Relaxed point defects in MgZn3Te4 (I-42m)

Each is one defect in a periodic cell, named by the atoms that it adds and removes. Nearby atoms may have rearranged, and its site needn't be the most stable one. Unless it was free, the lattice is the bulk crystal's, which may come from another functional.

One interstitial H atom (HMg6Te24Zn18, charge +1), loosely relaxed in r2SCAN+rVV10:
49
Lattice="3.0897 -9.269 -6.1589 3.0897 9.269 -6.1589 9.269 -3.0897 6.1589" pbc="T T T"
Zn 6.174 -3.08 -9.274
Zn 9.355 -0.145 -9.094
Zn 6.088 3.192 -9.128
Te 4.645 -4.661 -7.785
Te 7.645 -1.554 -7.687
Te 4.672 1.476 -7.72
Zn 6.55 -5.818 -6.53
Mg 3.084 -3.06 -6.148
Mg 9.302 -3.106 -6.116
Zn 6.193 0.015 -6.142
Zn 12.361 -0.004 -6.135
Zn 6.17 6.183 -6.142
H 5.51 -7.017 -5.33
Te 13.823 -4.697 -4.58
Te 4.686 -1.469 -4.581
Te 10.877 -1.482 -4.558
Te 7.688 1.495 -4.584
Te 4.685 4.688 -4.578
Te 7.677 -4.69 -4.514
Te 4.482 -7.906 -4.315
Zn 9.308 -6.231 -3.067
Zn 12.35 -3.094 -3.079
Zn 6.152 -3.042 -3.072
Zn 3.06 0.008 -3.115
Zn 9.274 0.012 -3.078
Zn 6.219 3.11 -3.118
Te 10.75 -10.733 -1.592
Te 7.787 -7.782 -1.562
Te 4.591 -4.554 -1.566
Te 10.747 -4.583 -1.59
Te 1.625 -1.603 -1.597
Te 7.778 -1.589 -1.593
Te 4.629 1.567 -1.641
Te 10.772 1.607 -1.598
Te 7.779 4.59 -1.589
Mg 12.277 6.1 -0.097
Mg 6.187 -6.17 0.006
Zn 9.245 -3.101 -0.019
Mg 6.196 -0.005 0.015
Mg 12.346 0.012 0
Zn 9.27 3.082 -0.035
Te 10.763 -7.764 1.578
Te 7.78 -4.573 1.588
Te 4.587 -1.604 1.58
Te 10.745 -1.607 1.555
Te 7.798 1.599 1.567
Zn 9.265 -0.03 3.039
Zn 9.274 -6.168 3.072
Zn 6.187 -3.086 3.079

One interstitial H atom (HMg6Te24Zn18, charge -1), loosely relaxed in r2SCAN+rVV10:
49
Lattice="3.0897 -9.269 -6.1589 3.0897 9.269 -6.1589 9.269 -3.0897 6.1589" pbc="T T T"
Zn 6.238 -3.072 -9.203
Zn 6.12 3.05 -9.193
Te 4.749 -4.657 -7.685
Te 7.65 -1.412 -7.703
Te 4.556 1.605 -7.626
Mg 9.221 -3.075 -6.15
Mg 15.338 -3.051 -6.207
Zn 12.386 -0.123 -6.199
Zn 6.07 0.047 -6.153
Zn 6.166 -6.222 -6.124
Mg 9.231 3.056 -6.146
Zn 6.188 6.161 -6.119
Te 4.636 -7.694 -4.564
Te 7.671 -4.724 -4.557
Te 4.686 -1.546 -4.555
Te 10.857 -1.525 -4.566
Te 7.618 1.472 -4.558
Te 13.851 -4.68 -4.532
Te 4.762 4.682 -4.512
Zn 6.179 -9.249 -3.078
Zn 9.261 -6.219 -3.053
Zn 6.184 -3.136 -3.067
Zn 9.26 -0.013 -3.111
Zn 12.388 -3.06 -3.032
Zn 3.098 -0.112 -3.004
Zn 6.201 3.083 -3.015
Te 10.837 -10.658 -1.685
Te 10.692 1.644 -1.663
Te 4.558 -4.601 -1.577
Te 10.757 -4.613 -1.595
Te 7.783 -1.624 -1.589
Te 4.561 1.566 -1.567
Te 7.761 4.644 -1.578
Te 7.772 -7.798 -1.55
Te 1.557 -1.651 -1.521
Mg 12.328 -6.214 0.01
Zn 9.225 -3.171 -0.015
Mg 6.184 -0.026 0.002
Zn 9.241 3.138 -0.01
Mg 12.102 0.18 0.233
H 10.991 1.324 1.339
Te 7.738 1.63 1.54
Te 10.73 -7.818 1.578
Te 7.718 -4.599 1.587
Te 10.768 -1.826 1.604
Te 4.579 -1.591 1.6
Zn 10.01 0.577 2.371
Zn 9.261 -6.185 3.042
Zn 6.22 -3.018 3.153

One interstitial H atom (HMg6Te24Zn18, atomic moments summing to 0.6 μB), loosely relaxed in r2SCAN+rVV10:
49
Lattice="3.0897 -9.269 -6.1589 3.0897 9.269 -6.1589 9.269 -3.0897 6.1589" pbc="T T T"
Zn 6.188 -3.035 -9.291
Zn 9.297 -0.101 -9.109
Zn 6.085 3.118 -9.101
Te 4.698 -4.629 -7.819
Te 7.668 -1.579 -7.654
Te 4.609 1.48 -7.641
Zn 6.375 -6.013 -6.381
Mg 3.119 -3.093 -6.165
Mg 9.328 -3.125 -6.106
Zn 6.192 -0.003 -6.147
H 5.471 -6.995 -5.5
Te 13.794 -4.703 -4.604
Te 4.694 -1.488 -4.571
Te 10.901 -1.477 -4.556
Te 7.728 1.491 -4.626
Te 4.705 4.719 -4.597
Te 7.697 -4.681 -4.547
Te 4.364 -7.99 -4.205
Zn 6.249 3.106 -3.171
Zn 9.29 -6.193 -3.089
Zn 6.188 -3.08 -3.088
Zn 12.361 -3.1 -3.061
Zn 3.097 0.02 -3.094
Zn 9.283 0.009 -3.081
Te 4.671 1.615 -1.695
Te 10.762 -10.728 -1.586
Te 7.808 -7.786 -1.583
Te 4.588 -4.561 -1.578
Te 10.757 -4.596 -1.575
Te 1.62 -1.576 -1.589
Te 7.783 -1.588 -1.59
Te 10.768 1.615 -1.595
Te 7.792 4.591 -1.618
Zn 9.293 -9.25 0.026
Mg 6.214 -6.164 -0.034
Zn 3.103 -3.063 -0.003
Zn 9.267 -3.089 -0.017
Mg 6.165 0.016 -0.025
Zn 9.241 3.072 -0.031
Mg 12.297 6.136 -0.043
Mg 12.308 0.033 0.054
Te 10.79 -7.768 1.601
Te 7.788 -4.57 1.58
Te 4.581 -1.572 1.584
Te 10.731 -1.605 1.594
Te 7.77 1.587 1.562
Zn 9.287 -6.164 3.075
Zn 6.194 -3.067 3.067
Zn 9.273 0.014 3.07
